Relaxed structures from a DFT study of a vacancy of N at the 180° domain wall on (21-30) in wurtzite AlN

They can include metastable forms and reference structures, such as a clean host or a free molecule. Learned potentials proposed many of the starting structures, and made any amorphous part.

The defect with the wall at one place (Al162N161, charge +1), relaxed in r2SCAN+rVV10:
323
Lattice="14.9181 0 0 0 8.2116 0 -0.0002 2.931 27.5021" pbc="T T T"
N 2.643 0.24 0.375
N 7.616 0.24 0.376
N 12.589 0.24 0.377
Al 4.558 0.251 0.38
Al 9.531 0.251 0.382
Al 14.504 0.251 0.381
N 0.156 1.983 0.716
Al 2.072 1.97 0.717
N 5.129 1.983 0.715
Al 7.045 1.971 0.717
N 10.102 1.983 0.716
Al 12.017 1.97 0.719
N 2.64 5.526 1.398
Al 4.561 5.528 1.404
N 7.613 5.526 1.398
Al 9.533 5.528 1.406
N 12.586 5.526 1.4
Al 14.506 5.528 1.405
N 0.171 7.278 1.714
Al 2.058 7.272 1.702
N 5.144 7.278 1.712
Al 7.03 7.272 1.702
N 10.117 7.278 1.714
Al 12.003 7.272 1.704
N 2.655 2.589 2.39
Al 4.546 2.587 2.383
N 7.628 2.589 2.39
Al 9.518 2.587 2.385
N 12.601 2.589 2.392
Al 14.491 2.587 2.385
N 0.169 4.341 2.732
Al 2.061 4.345 2.721
N 5.142 4.34 2.73
Al 7.034 4.345 2.722
N 10.115 4.341 2.732
Al 12.006 4.345 2.723
N 2.651 7.865 3.403
Al 4.548 7.867 3.404
N 7.624 7.865 3.403
Al 9.521 7.867 3.406
N 12.597 7.865 3.406
Al 14.493 7.867 3.407
N 0.166 1.414 3.746
Al 2.063 1.411 3.741
N 5.138 1.414 3.743
Al 7.036 1.411 3.741
N 10.111 1.414 3.746
Al 12.009 1.412 3.743
N 2.652 4.929 4.422
Al 4.55 4.93 4.42
N 7.625 4.929 4.422
Al 9.522 4.93 4.423
N 12.598 4.929 4.425
Al 14.494 4.929 4.422
N 0.166 6.689 4.762
Al 2.065 6.69 4.753
N 5.139 6.69 4.758
Al 7.038 6.69 4.753
N 10.112 6.69 4.761
Al 12.011 6.69 4.756
N 2.653 1.998 5.438
Al 4.551 1.998 5.432
N 7.626 1.998 5.438
Al 9.523 1.998 5.435
N 12.599 1.999 5.441
Al 14.496 1.998 5.434
N 0.167 3.757 5.78
Al 2.065 3.758 5.771
N 5.14 3.757 5.777
Al 7.038 3.758 5.771
N 10.112 3.758 5.78
Al 12.01 3.758 5.774
Al 4.552 7.276 6.446
N 2.653 7.276 6.454
N 7.626 7.276 6.454
Al 9.524 7.277 6.45
N 12.599 7.276 6.458
Al 14.496 7.276 6.45
N 0.167 0.824 6.795
Al 2.065 0.824 6.784
N 5.139 0.824 6.79
Al 7.038 0.824 6.785
N 10.113 0.825 6.795
Al 12.009 0.824 6.788
N 2.654 4.344 7.471
Al 4.553 4.344 7.463
N 7.626 4.344 7.471
Al 9.523 4.345 7.467
N 12.599 4.345 7.475
Al 14.496 4.344 7.466
N 0.167 6.103 7.817
Al 2.066 6.103 7.8
N 5.139 6.103 7.808
Al 7.038 6.104 7.802
N 10.113 6.105 7.814
Al 12.009 6.104 7.806
N 2.654 1.41 8.485
Al 4.553 1.41 8.476
N 7.626 1.41 8.485
Al 9.523 1.411 8.481
N 12.6 1.411 8.489
Al 14.496 1.41 8.48
N 0.169 3.17 8.829
Al 2.067 3.169 8.814
N 5.14 3.169 8.823
Al 7.039 3.17 8.817
N 10.112 3.171 8.829
Al 12.007 3.17 8.819
N 2.652 6.689 9.505
Al 4.554 6.691 9.493
N 7.625 6.69 9.505
Al 9.524 6.691 9.501
N 12.601 6.691 9.513
Al 14.496 6.694 9.498
N 0.167 8.453 9.849
Al 2.065 8.45 9.828
N 5.138 8.45 9.839
Al 7.037 8.45 9.831
N 10.113 8.452 9.845
Al 12.007 8.453 9.835
N 2.655 3.754 10.517
Al 4.554 3.755 10.506
N 7.624 3.754 10.519
Al 9.522 3.757 10.515
N 12.6 3.756 10.52
Al 14.492 3.753 10.507
Al 2.07 5.508 10.838
Al 7.035 5.512 10.845
Al 12.003 5.511 10.848
N 0.172 5.507 10.872
N 5.134 5.515 10.856
N 10.111 5.516 10.866
N 2.655 9.039 11.531
Al 4.55 9.033 11.527
N 7.628 9.04 11.532
Al 9.521 9.036 11.536
N 12.608 9.044 11.539
Al 14.493 9.038 11.535
N 0.179 2.591 11.88
Al 2.068 2.58 11.86
N 5.136 2.579 11.869
Al 7.031 2.58 11.869
N 10.119 2.582 11.88
Al 12.009 2.588 11.874
N 2.65 6.104 12.546
Al 4.561 6.114 12.542
Al 14.487 6.126 12.528
N 7.617 6.101 12.55
Al 9.506 6.109 12.556
N 12.62 6.1 12.561
N 0.163 7.845 12.87
Al 2.085 7.861 12.855
N 5.119 7.857 12.864
Al 7.045 7.855 12.854
N 10.103 7.851 12.864
Al 12.017 7.859 12.856
Al 4.578 3.179 13.542
N 7.598 3.186 13.547
Al 9.515 3.201 13.541
N 12.626 3.214 13.544
Al 14.531 3.211 13.544
N 2.627 3.175 13.55
Al 2.234 4.921 13.892
N 5.093 4.929 13.893
Al 7.034 4.918 13.879
N 10.098 4.929 13.884
Al 11.999 4.923 13.881
N 2.17 8.45 14.635
N 7.14 8.45 14.635
Al 0.261 8.47 14.641
Al 5.23 8.457 14.644
Al 10.201 8.468 14.64
N 12.124 8.466 14.631
Al 2.746 1.962 14.991
N 4.653 1.978 14.976
Al 7.712 1.969 14.982
N 9.628 1.987 14.971
Al 12.694 1.984 14.978
N 14.619 2 14.971
N 2.14 5.518 15.632
Al 0.25 5.534 15.687
Al 5.237 5.53 15.678
N 7.145 5.525 15.653
Al 10.194 5.53 15.667
N 12.124 5.53 15.651
Al 2.755 7.282 15.968
N 4.633 7.271 15.971
Al 7.733 7.273 15.965
N 9.62 7.281 15.968
Al 12.69 7.279 15.963
N 14.586 7.274 15.954
N 7.13 2.59 16.649
Al 10.212 2.587 16.646
N 12.107 2.592 16.644
Al 0.272 2.583 16.655
N 2.159 2.585 16.651
Al 5.242 2.586 16.651
Al 2.751 4.333 16.995
N 4.635 4.343 16.984
Al 7.729 4.344 16.986
N 9.62 4.342 16.986
Al 12.687 4.347 16.986
N 14.587 4.34 16.974
Al 0.262 7.866 17.675
N 2.157 7.859 17.655
Al 5.241 7.866 17.673
N 7.136 7.864 17.657
Al 10.211 7.868 17.671
N 12.111 7.866 17.657
Al 2.753 9.618 18.013
N 4.647 9.623 18
Al 7.724 9.622 18.008
N 9.623 9.627 17.999
Al 12.691 9.624 18.008
N 14.592 9.623 17.996
Al 0.262 4.931 18.692
N 2.156 4.929 18.671
Al 5.239 4.929 18.689
N 7.134 4.929 18.675
Al 10.21 4.93 18.688
N 12.109 4.93 18.677
Al 2.75 6.689 19.022
N 4.646 6.689 19.014
Al 7.723 6.69 19.019
N 9.622 6.691 19.014
Al 12.69 6.691 19.02
N 14.591 6.689 19.011
Al 0.262 10.207 19.702
N 2.159 10.207 19.693
Al 5.238 10.208 19.702
N 7.134 10.209 19.694
Al 10.208 10.21 19.701
N 12.107 10.209 19.693
Al 2.749 3.755 20.038
N 4.645 3.756 20.03
Al 7.723 3.757 20.037
N 9.621 3.757 20.032
Al 12.692 3.757 20.038
N 14.592 3.755 20.027
Al 0.262 7.276 20.716
N 2.159 7.275 20.706
Al 5.237 7.276 20.716
N 7.134 7.276 20.708
Al 10.208 7.277 20.716
N 12.107 7.276 20.708
N 4.647 9.035 21.048
N 9.621 9.036 21.049
N 14.592 9.034 21.048
Al 2.75 9.034 21.056
Al 7.723 9.035 21.054
Al 12.693 9.035 21.055
Al 0.262 4.342 21.731
N 2.159 4.343 21.722
Al 5.236 4.342 21.731
N 7.133 4.343 21.724
Al 10.208 4.343 21.732
N 12.107 4.343 21.725
Al 2.749 6.102 22.069
N 4.647 6.102 22.062
Al 7.723 6.102 22.068
N 9.62 6.102 22.064
Al 12.694 6.102 22.069
N 14.592 6.101 22.062
Al 0.262 9.621 22.75
N 2.161 9.621 22.743
Al 5.235 9.621 22.749
N 7.134 9.621 22.743
N 12.107 9.622 22.744
Al 10.207 9.622 22.75
Al 2.751 3.17 23.081
N 4.647 3.17 23.079
Al 7.724 3.17 23.081
N 9.621 3.171 23.08
Al 12.696 3.17 23.082
N 14.593 3.17 23.079
Al 0.264 6.688 23.76
N 2.161 6.686 23.756
Al 5.237 6.688 23.76
N 7.135 6.686 23.757
Al 10.209 6.689 23.761
N 12.107 6.686 23.758
Al 2.752 8.444 24.098
N 4.649 8.446 24.098
Al 7.725 8.444 24.098
N 9.622 8.447 24.099
Al 12.697 8.444 24.098
N 14.594 8.446 24.099
Al 0.266 3.754 24.781
N 2.157 3.759 24.77
Al 5.239 3.755 24.78
N 7.131 3.759 24.771
Al 10.212 3.755 24.781
N 12.103 3.759 24.772
Al 2.754 5.513 25.118
N 4.645 5.511 25.111
Al 7.727 5.513 25.118
N 9.618 5.511 25.112
Al 12.7 5.513 25.119
N 14.59 5.511 25.111
Al 0.269 9.04 25.801
N 2.156 9.033 25.789
Al 5.242 9.04 25.8
N 7.129 9.033 25.79
Al 10.215 9.04 25.801
N 12.102 9.033 25.791
Al 2.739 10.783 26.097
N 4.659 10.785 26.103
Al 7.712 10.783 26.098
N 9.632 10.786 26.105
Al 12.684 10.783 26.099
N 14.605 10.786 26.104
Al 0.255 6.129 26.785
N 2.17 6.117 26.786
Al 5.228 6.129 26.785
N 7.143 6.117 26.786
Al 10.201 6.129 26.786
N 12.116 6.117 26.787
Al 2.741 7.848 27.122
Al 7.715 7.849 27.122
Al 12.687 7.849 27.123
N 4.656 7.86 27.126
N 9.63 7.86 27.128
N 14.602 7.86 27.127

The defect with the wall at one place (Al162N161, charge +1), relaxed in r2SCAN+rVV10:
323
Lattice="14.9181 0 0 0 8.2116 0 -0.0002 2.931 27.5021" pbc="T T T"
N 2.643 0.24 0.375
N 7.616 0.24 0.375
N 12.589 0.24 0.377
Al 4.558 0.251 0.379
Al 9.531 0.251 0.381
Al 14.504 0.251 0.381
N 0.157 1.983 0.716
Al 2.072 1.97 0.717
N 5.129 1.983 0.715
Al 7.045 1.971 0.717
N 10.102 1.983 0.717
Al 12.018 1.97 0.719
N 2.64 5.526 1.398
Al 4.561 5.528 1.404
N 7.614 5.526 1.398
Al 9.534 5.528 1.406
N 12.586 5.526 1.4
Al 14.506 5.528 1.406
N 0.171 7.278 1.714
Al 2.058 7.272 1.702
N 5.144 7.278 1.711
Al 7.031 7.272 1.702
N 10.117 7.278 1.713
Al 12.003 7.272 1.704
N 2.655 2.589 2.39
Al 4.546 2.587 2.383
N 7.628 2.589 2.39
Al 9.519 2.587 2.385
N 12.601 2.589 2.392
Al 14.491 2.587 2.385
N 0.17 4.341 2.732
Al 2.061 4.345 2.722
N 5.143 4.341 2.73
Al 7.034 4.345 2.722
N 10.116 4.341 2.732
Al 12.007 4.345 2.724
N 2.652 7.865 3.403
Al 4.549 7.867 3.403
N 7.625 7.866 3.403
Al 9.522 7.868 3.406
N 12.598 7.865 3.405
Al 14.494 7.867 3.407
N 0.166 1.414 3.746
Al 2.064 1.411 3.741
N 5.139 1.414 3.743
Al 7.037 1.412 3.741
N 10.112 1.414 3.746
Al 12.01 1.411 3.744
N 2.653 4.929 4.422
Al 4.55 4.93 4.419
N 7.626 4.93 4.422
Al 9.523 4.93 4.422
N 12.599 4.929 4.425
Al 14.495 4.929 4.423
N 0.167 6.69 4.762
Al 2.066 6.69 4.752
N 5.14 6.69 4.756
Al 7.039 6.69 4.752
N 10.113 6.69 4.76
Al 12.012 6.69 4.756
N 2.654 1.998 5.438
Al 4.552 1.998 5.431
N 7.627 1.998 5.438
Al 9.525 1.999 5.435
N 12.6 1.998 5.441
Al 14.497 1.998 5.435
N 0.168 3.758 5.781
Al 2.066 3.758 5.771
N 5.141 3.757 5.776
Al 7.039 3.758 5.771
N 10.114 3.758 5.78
Al 12.011 3.758 5.774
Al 4.553 7.277 6.444
Al 9.525 7.277 6.449
N 2.654 7.277 6.453
N 7.627 7.277 6.452
N 12.6 7.276 6.457
Al 14.498 7.277 6.45
N 0.168 0.824 6.797
Al 2.067 0.824 6.785
N 5.141 0.824 6.79
Al 7.039 0.824 6.785
N 10.114 0.825 6.795
Al 12.011 0.825 6.789
N 2.655 4.344 7.471
Al 4.553 4.344 7.462
N 7.627 4.344 7.47
Al 9.525 4.344 7.467
N 12.601 4.344 7.475
Al 14.497 4.344 7.467
N 0.168 6.103 7.817
Al 2.067 6.103 7.799
N 5.14 6.104 7.805
Al 7.039 6.104 7.799
N 10.115 6.104 7.811
Al 12.011 6.104 7.805
N 2.654 1.411 8.486
Al 4.554 1.411 8.476
N 7.627 1.411 8.485
Al 9.524 1.412 8.481
N 12.601 1.411 8.491
Al 14.497 1.412 8.481
N 0.17 3.171 8.832
Al 2.068 3.17 8.815
N 5.14 3.17 8.823
Al 7.039 3.17 8.816
N 10.113 3.171 8.829
Al 12.009 3.17 8.82
N 2.652 6.69 9.502
Al 4.553 6.691 9.488
N 7.627 6.69 9.5
Al 9.524 6.691 9.497
N 12.602 6.69 9.511
Al 14.496 6.694 9.498
N 5.139 8.449 9.838
Al 7.038 8.449 9.832
N 0.169 8.452 9.85
Al 2.067 8.45 9.831
N 10.114 8.45 9.844
Al 12.009 8.451 9.838
N 2.656 3.758 10.519
Al 4.556 3.756 10.508
N 7.624 3.758 10.519
Al 9.523 3.757 10.517
N 12.601 3.758 10.524
Al 14.494 3.755 10.512
Al 2.071 5.513 10.839
N 5.137 5.518 10.849
Al 7.037 5.518 10.842
Al 12.005 5.515 10.849
N 0.174 5.512 10.874
N 10.113 5.52 10.862
N 2.651 9.035 11.534
Al 4.553 9.036 11.521
N 7.624 9.033 11.533
Al 9.522 9.036 11.529
N 12.602 9.037 11.542
Al 14.494 9.037 11.53
N 0.172 2.596 11.886
Al 2.07 2.582 11.856
N 5.136 2.582 11.869
Al 7.036 2.579 11.861
N 10.111 2.584 11.88
Al 12.004 2.584 11.865
N 2.654 6.113 12.54
Al 4.569 6.114 12.532
N 7.613 6.106 12.547
Al 14.495 6.114 12.539
Al 9.508 6.102 12.551
N 12.62 6.102 12.561
N 0.176 7.851 12.898
Al 2.067 7.871 12.889
N 5.137 7.863 12.885
Al 7.032 7.865 12.888
N 10.115 7.855 12.887
Al 12.002 7.866 12.894
N 2.657 3.161 13.563
Al 4.566 3.155 13.566
N 7.614 3.172 13.564
Al 9.503 3.177 13.572
N 12.621 3.188 13.569
Al 14.493 3.172 13.571
Al 2.285 4.926 13.888
N 5.081 4.925 13.885
Al 7.035 4.92 13.87
N 10.093 4.923 13.878
Al 11.999 4.924 13.873
N 2.64 8.463 14.561
Al 4.561 8.471 14.561
N 7.613 8.464 14.56
Al 9.528 8.479 14.558
N 12.594 8.475 14.559
Al 14.499 8.487 14.559
N 0.166 2.014 14.896
Al 2.08 1.981 14.906
N 5.125 1.991 14.904
Al 7.044 1.983 14.9
N 10.103 2.001 14.896
Al 12.013 1.992 14.901
N 2.141 5.509 15.626
N 7.139 5.518 15.646
N 12.118 5.522 15.646
Al 0.251 5.532 15.662
Al 5.236 5.532 15.67
Al 10.194 5.532 15.659
Al 7.718 7.25 15.996
Al 2.737 7.26 15.998
N 4.643 7.254 15.993
N 9.632 7.264 15.988
Al 12.676 7.255 15.993
N 14.605 7.258 15.974
Al 0.253 2.593 16.689
N 2.171 2.59 16.674
Al 5.227 2.594 16.688
N 7.144 2.594 16.673
Al 10.195 2.596 16.684
N 12.119 2.595 16.671
Al 2.754 4.327 16.994
N 4.633 4.346 16.983
Al 7.73 4.339 16.983
N 9.616 4.347 16.984
Al 12.69 4.341 16.982
N 14.585 4.346 16.967
Al 0.263 7.864 17.668
N 2.151 7.862 17.661
Al 5.24 7.864 17.668
N 7.129 7.866 17.661
Al 10.212 7.867 17.666
N 12.105 7.868 17.661
Al 2.753 9.619 18.008
N 4.641 9.617 18.004
Al 7.724 9.623 18.004
N 9.617 9.62 18.003
Al 12.692 9.626 18.004
N 14.587 9.617 17.998
Al 0.261 4.936 18.689
N 2.156 4.933 18.669
Al 5.238 4.934 18.689
N 7.133 4.932 18.673
Al 10.209 4.935 18.688
N 12.108 4.933 18.674
Al 2.75 6.689 19.027
N 4.645 6.691 19.017
Al 7.723 6.69 19.024
N 9.621 6.693 19.016
Al 12.69 6.691 19.025
N 14.59 6.692 19.012
Al 0.262 10.206 19.704
N 2.158 10.206 19.693
Al 5.237 10.207 19.706
N 7.133 10.207 19.694
Al 10.208 10.208 19.705
N 12.105 10.207 19.695
Al 2.747 3.755 20.035
N 4.644 3.756 20.028
Al 7.721 3.757 20.034
N 9.62 3.757 20.029
Al 12.69 3.757 20.035
N 14.591 3.756 20.023
Al 0.26 7.276 20.717
N 2.158 7.276 20.709
Al 5.236 7.276 20.718
N 7.133 7.276 20.71
Al 10.207 7.277 20.717
N 12.105 7.277 20.71
N 14.59 9.035 21.049
Al 2.748 9.035 21.056
N 4.645 9.035 21.05
Al 7.721 9.036 21.056
N 9.619 9.036 21.051
Al 12.692 9.036 21.056
Al 0.261 4.342 21.729
N 2.158 4.343 21.721
Al 5.235 4.342 21.73
N 7.132 4.343 21.723
Al 10.207 4.343 21.731
N 12.105 4.343 21.723
Al 2.748 6.101 22.069
N 4.645 6.101 22.063
Al 7.721 6.102 22.069
N 9.619 6.102 22.064
Al 12.693 6.102 22.07
N 14.591 6.101 22.062
N 2.159 9.622 22.744
N 7.133 9.622 22.745
N 12.106 9.622 22.745
Al 0.261 9.621 22.751
Al 5.234 9.621 22.751
Al 10.207 9.622 22.751
Al 2.749 3.171 23.08
N 4.646 3.171 23.078
Al 7.723 3.171 23.081
N 9.62 3.171 23.08
Al 12.695 3.17 23.082
N 14.592 3.171 23.078
Al 0.263 6.688 23.761
N 2.16 6.686 23.757
Al 5.236 6.688 23.761
N 7.133 6.686 23.758
Al 10.208 6.689 23.762
N 12.106 6.686 23.759
Al 2.751 8.444 24.098
N 4.647 8.446 24.099
Al 7.724 8.444 24.098
N 9.621 8.446 24.1
Al 12.696 8.444 24.099
N 14.593 8.446 24.099
Al 0.265 3.755 24.78
N 2.157 3.759 24.77
Al 5.238 3.755 24.78
N 7.13 3.759 24.771
Al 10.211 3.755 24.781
N 12.103 3.759 24.772
Al 2.754 5.513 25.118
N 4.644 5.511 25.111
Al 7.727 5.513 25.119
N 9.617 5.511 25.112
Al 12.699 5.513 25.119
N 14.59 5.511 25.111
Al 0.269 9.04 25.801
N 2.155 9.033 25.79
Al 5.242 9.04 25.8
N 7.129 9.034 25.79
Al 10.215 9.04 25.801
N 12.101 9.033 25.791
Al 2.738 10.783 26.097
N 4.659 10.786 26.103
Al 7.712 10.783 26.098
N 9.632 10.786 26.104
Al 12.684 10.783 26.099
N 14.604 10.786 26.104
Al 0.255 6.129 26.785
N 2.17 6.117 26.786
Al 5.228 6.13 26.785
N 7.143 6.117 26.787
Al 10.201 6.129 26.786
N 12.116 6.117 26.788
Al 2.741 7.849 27.122
Al 7.715 7.849 27.122
Al 12.687 7.849 27.123
N 4.656 7.86 27.126
N 9.629 7.86 27.128
N 14.602 7.86 27.128

The defect with the wall at one place (Al162N161, charge +1), relaxed in r2SCAN+rVV10:
323
Lattice="14.9181 0 0 0 8.2116 0 -0.0002 2.931 27.5021" pbc="T T T"
N 2.644 0.239 0.376
N 7.617 0.24 0.375
N 12.589 0.239 0.376
Al 4.559 0.251 0.381
Al 9.532 0.251 0.381
Al 14.504 0.251 0.381
N 0.157 1.983 0.716
Al 2.072 1.97 0.717
N 5.13 1.983 0.716
Al 7.046 1.97 0.718
N 10.103 1.983 0.716
Al 12.018 1.97 0.718
N 2.641 5.526 1.398
Al 4.561 5.529 1.404
N 7.614 5.526 1.398
Al 9.534 5.529 1.405
N 12.586 5.526 1.399
Al 14.506 5.528 1.405
N 0.171 7.278 1.713
Al 2.058 7.272 1.702
N 5.144 7.278 1.712
Al 7.031 7.272 1.702
N 10.116 7.278 1.713
Al 12.003 7.272 1.703
N 2.654 2.589 2.391
Al 4.545 2.587 2.383
N 7.628 2.589 2.391
Al 9.518 2.587 2.385
N 12.6 2.589 2.392
Al 14.49 2.587 2.384
N 0.168 4.341 2.731
Al 2.06 4.345 2.721
N 5.141 4.341 2.73
Al 7.033 4.345 2.721
N 10.114 4.341 2.732
Al 12.006 4.345 2.722
N 2.65 7.865 3.403
Al 4.547 7.868 3.404
N 7.623 7.866 3.403
Al 9.52 7.868 3.406
N 12.596 7.865 3.404
Al 14.492 7.867 3.405
N 0.164 1.414 3.745
Al 2.062 1.412 3.741
N 5.137 1.414 3.744
Al 7.035 1.412 3.742
N 10.11 1.414 3.746
Al 12.007 1.412 3.743
N 2.651 4.93 4.422
Al 4.548 4.93 4.42
N 7.623 4.93 4.422
Al 9.52 4.93 4.422
N 12.596 4.93 4.424
Al 14.493 4.93 4.42
N 0.164 6.69 4.76
Al 2.064 6.691 4.752
N 5.137 6.69 4.758
Al 7.036 6.691 4.753
N 10.11 6.691 4.76
Al 12.008 6.691 4.754
N 2.65 1.999 5.438
Al 4.549 1.999 5.432
N 7.623 1.999 5.439
Al 9.52 1.999 5.434
N 12.596 1.999 5.44
Al 14.493 1.999 5.433
N 0.164 3.758 5.779
Al 2.063 3.758 5.769
N 5.136 3.758 5.777
Al 7.035 3.758 5.771
N 10.109 3.758 5.78
Al 12.007 3.759 5.772
Al 4.548 7.278 6.446
Al 9.52 7.278 6.449
Al 14.493 7.277 6.447
N 2.65 7.277 6.453
N 7.622 7.277 6.453
N 12.596 7.277 6.456
N 0.164 0.825 6.795
Al 2.062 0.825 6.785
N 5.135 0.825 6.792
Al 7.034 0.825 6.786
N 10.109 0.825 6.795
Al 12.005 0.825 6.787
N 2.649 4.345 7.47
Al 4.548 4.345 7.462
N 7.621 4.345 7.471
Al 9.518 4.345 7.466
N 12.595 4.345 7.473
Al 14.492 4.345 7.463
N 0.164 6.104 7.813
Al 2.063 6.104 7.799
N 5.134 6.105 7.808
Al 7.033 6.105 7.801
N 10.108 6.105 7.812
Al 12.004 6.105 7.802
N 2.648 1.411 8.486
Al 4.548 1.412 8.478
N 7.62 1.411 8.487
Al 9.517 1.412 8.481
N 12.595 1.412 8.489
Al 14.491 1.413 8.477
N 0.164 3.172 8.828
Al 2.062 3.171 8.812
N 5.134 3.171 8.823
Al 7.032 3.171 8.817
N 10.106 3.172 8.828
Al 12.002 3.171 8.815
N 2.646 6.691 9.503
Al 4.547 6.693 9.492
N 7.618 6.691 9.503
Al 9.515 6.692 9.497
N 12.596 6.691 9.508
Al 14.49 6.697 9.488
N 0.163 8.453 9.847
Al 2.063 8.451 9.832
N 5.131 8.451 9.841
Al 7.031 8.451 9.835
N 10.106 8.451 9.845
Al 12.001 8.452 9.835
N 2.647 3.758 10.515
Al 4.548 3.757 10.508
N 7.616 3.758 10.518
Al 9.513 3.758 10.513
N 12.595 3.759 10.518
Al 14.486 3.757 10.504
Al 2.066 5.514 10.841
Al 11.997 5.514 10.844
N 0.166 5.513 10.864
N 5.125 5.518 10.857
Al 7.028 5.518 10.85
N 10.106 5.518 10.86
N 2.644 9.037 11.536
Al 4.548 9.036 11.529
N 7.615 9.037 11.537
Al 9.514 9.037 11.533
N 12.597 9.04 11.54
Al 14.489 9.041 11.525
N 0.168 2.599 11.878
Al 2.067 2.586 11.855
N 5.126 2.587 11.872
Al 7.027 2.586 11.865
N 10.107 2.587 11.875
Al 11.997 2.588 11.859
Al 4.552 6.106 12.543
Al 9.508 6.103 12.546
Al 14.476 6.147 12.501
N 2.627 6.099 12.552
N 7.611 6.1 12.55
N 12.606 6.099 12.553
N 0.166 7.863 12.897
Al 2.066 7.87 12.886
N 5.125 7.862 12.89
Al 7.027 7.861 12.883
N 10.106 7.859 12.889
Al 11.995 7.868 12.886
Al 14.484 3.128 13.562
N 2.636 3.177 13.561
Al 4.552 3.166 13.566
N 7.616 3.175 13.562
Al 9.507 3.17 13.568
N 12.616 3.187 13.563
Al 2.13 4.928 13.909
N 5.12 4.928 13.903
Al 7.021 4.928 13.907
N 10.113 4.926 13.901
Al 11.994 4.931 13.905
N 2.656 8.45 14.578
N 7.622 8.448 14.58
Al 4.546 8.455 14.591
Al 9.51 8.454 14.589
N 12.607 8.455 14.576
Al 14.485 8.46 14.592
N 0.163 2 14.895
Al 2.087 1.985 14.899
N 5.115 1.992 14.897
Al 7.042 1.987 14.889
N 10.101 1.99 14.889
Al 12.013 1.988 14.89
N 2.617 5.524 15.581
Al 4.566 5.542 15.585
N 7.605 5.53 15.575
Al 9.518 5.546 15.573
N 12.623 5.534 15.555
Al 14.519 5.556 15.602
N 0.172 7.279 15.902
Al 2.087 7.274 15.919
N 5.117 7.275 15.92
Al 7.039 7.264 15.915
N 10.11 7.271 15.909
Al 12.018 7.268 15.908
Al 0.266 2.593 16.686
N 2.174 2.581 16.67
Al 5.23 2.597 16.681
N 7.143 2.585 16.665
Al 10.201 2.598 16.674
N 12.122 2.587 16.66
Al 2.745 4.308 17.028
N 4.653 4.331 17.007
Al 7.717 4.315 17.013
N 9.634 4.331 16.999
Al 12.691 4.313 17.008
N 14.616 4.329 16.997
Al 0.261 7.874 17.708
N 2.177 7.869 17.689
Al 5.231 7.875 17.707
N 7.148 7.87 17.686
Al 10.203 7.872 17.697
N 12.127 7.868 17.679
Al 2.764 9.615 18.008
N 4.647 9.624 18.005
Al 7.733 9.616 17.998
N 9.621 9.622 17.997
Al 12.703 9.616 17.997
N 14.592 9.621 17.999
Al 0.276 4.934 18.689
N 2.162 4.934 18.683
Al 5.246 4.934 18.685
N 7.135 4.934 18.678
Al 10.217 4.933 18.677
N 12.112 4.934 18.669
Al 2.759 6.69 19.026
N 4.648 6.686 19.022
Al 7.73 6.691 19.018
N 9.623 6.686 19.016
Al 12.701 6.691 19.017
N 14.594 6.685 19.016
Al 0.27 10.21 19.707
N 2.166 10.209 19.694
Al 5.246 10.212 19.707
N 7.142 10.209 19.691
Al 10.215 10.211 19.701
N 12.113 10.208 19.688
Al 2.757 3.754 20.045
N 4.653 3.759 20.033
Al 7.729 3.756 20.038
N 9.628 3.759 20.028
Al 12.698 3.755 20.036
N 14.597 3.758 20.028
Al 0.269 7.274 20.722
N 2.165 7.274 20.712
Al 5.244 7.275 20.723
N 7.14 7.274 20.71
Al 10.214 7.274 20.718
N 12.112 7.273 20.707
N 4.653 9.035 21.049
N 9.626 9.035 21.046
N 14.596 9.034 21.047
Al 2.754 9.034 21.055
Al 7.727 9.035 21.052
Al 12.697 9.034 21.051
Al 0.266 4.342 21.732
N 2.164 4.343 21.727
Al 5.242 4.343 21.733
N 7.139 4.343 21.725
Al 10.213 4.342 21.73
N 12.111 4.342 21.722
Al 2.754 6.102 22.072
N 4.651 6.101 22.066
Al 7.727 6.102 22.07
N 9.625 6.101 22.064
Al 12.698 6.101 22.069
N 14.596 6.1 22.064
Al 0.266 9.62 22.75
N 2.165 9.621 22.744
N 7.139 9.621 22.743
Al 10.212 9.621 22.748
N 12.111 9.621 22.741
Al 5.24 9.621 22.751
Al 2.755 3.169 23.083
N 4.652 3.17 23.081
Al 7.728 3.17 23.081
N 9.625 3.17 23.079
Al 12.699 3.169 23.08
N 14.596 3.17 23.079
Al 0.267 6.688 23.762
N 2.164 6.686 23.759
Al 5.241 6.688 23.763
N 7.138 6.686 23.759
Al 10.213 6.688 23.761
N 12.11 6.685 23.758
Al 2.755 8.444 24.098
N 4.652 8.446 24.1
Al 7.729 8.444 24.097
N 9.625 8.446 24.098
Al 12.7 8.444 24.097
N 14.597 8.446 24.099
Al 0.269 3.754 24.781
N 2.16 3.759 24.772
Al 5.242 3.754 24.782
N 7.134 3.759 24.771
Al 10.214 3.754 24.78
N 12.106 3.759 24.77
Al 2.757 5.512 25.12
N 4.648 5.511 25.113
Al 7.73 5.512 25.119
N 9.621 5.511 25.112
Al 12.702 5.512 25.119
N 14.593 5.51 25.112
Al 0.271 9.039 25.8
N 2.158 9.033 25.79
Al 5.245 9.04 25.801
N 7.132 9.033 25.79
Al 10.217 9.04 25.8
N 12.104 9.033 25.789
Al 2.741 10.783 26.098
N 4.661 10.785 26.104
Al 7.715 10.783 26.098
N 9.635 10.786 26.104
Al 12.686 10.783 26.098
N 14.606 10.785 26.104
Al 0.257 6.129 26.785
N 2.172 6.116 26.787
Al 5.23 6.129 26.786
N 7.145 6.117 26.787
Al 10.202 6.129 26.785
N 12.118 6.116 26.787
Al 2.743 7.848 27.122
Al 7.716 7.848 27.122
Al 12.688 7.848 27.122
N 4.658 7.86 27.127
N 9.631 7.86 27.127
N 14.603 7.86 27.127
